Relaxed crystal structures

ErNiSi3 (Cmmm), relaxed in r2SCAN:
{"group": "Cmmm", "cell": {"a": 3.899, "b": 20.847, "c": 3.918}, "sites": [["Er", "4i", 0, 0.1688, 0], ["Ni", "4j", 0, 0.3894, 0.5], ["Si", "4i", 0, 0.4436, 0], ["Si", "4j", 0, 0.0565, 0.5], ["Si", "4j", 0, 0.2822, 0.5]]}

Ni2PtSi4 (Pnma), relaxed in r2SCAN:
{"group": "Pnma", "cell": {"a": 20.938, "b": 3.714, "c": 4.96}, "sites": [["Pt", "4c", 0.072, 0.25, 0.0005], ["Ni", "4c", 0.0739, 0.25, 0.4994], ["Ni", "4c", 0.2165, 0.75, 0.4949], ["Si", "4c", 0.0265, 0.75, 0.288], ["Si", "4c", 0.1179, 0.75, 0.7194], ["Si", "4c", 0.1735, 0.25, 0.2788], ["Si", "4c", 0.2845, 0.25, 0.4935]]}

ZrNi2Si3 (I4/mmm), relaxed in PBEsol:
{"group": "I4/mmm", "cell": {"a": 3.768, "c": 23.302}, "sites": [["Zr", "4e", 0, 0, 0.1497], ["Ni", "4d", 0, 0.5, 0.25], ["Ni", "4e", 0, 0, 0.3999], ["Si", "4e", 0, 0, 0.3046], ["Si", "8g", 0, 0.5, 0.0505]]}

Ni3PtSi4 (Pm), relaxed in r2SCAN:
{"group": "Pm", "cell": {"a": 5.222, "b": 3.413, "c": 5.712, "beta": 89.78}, "sites": [["Pt", "1a", 0, 0, 0], ["Ni", "1a", 0.4996, 0, 0.1251], ["Ni", "1b", 0.007, 0.5, 0.6149], ["Ni", "1b", 0.5133, 0.5, 0.5027], ["Si", "1a", 0.3314, 0, 0.716], ["Si", "1a", 0.8159, 0, 0.4054], ["Si", "1b", 0.1925, 0.5, 0.2442], ["Si", "1b", 0.6682, 0.5, 0.8853]]}
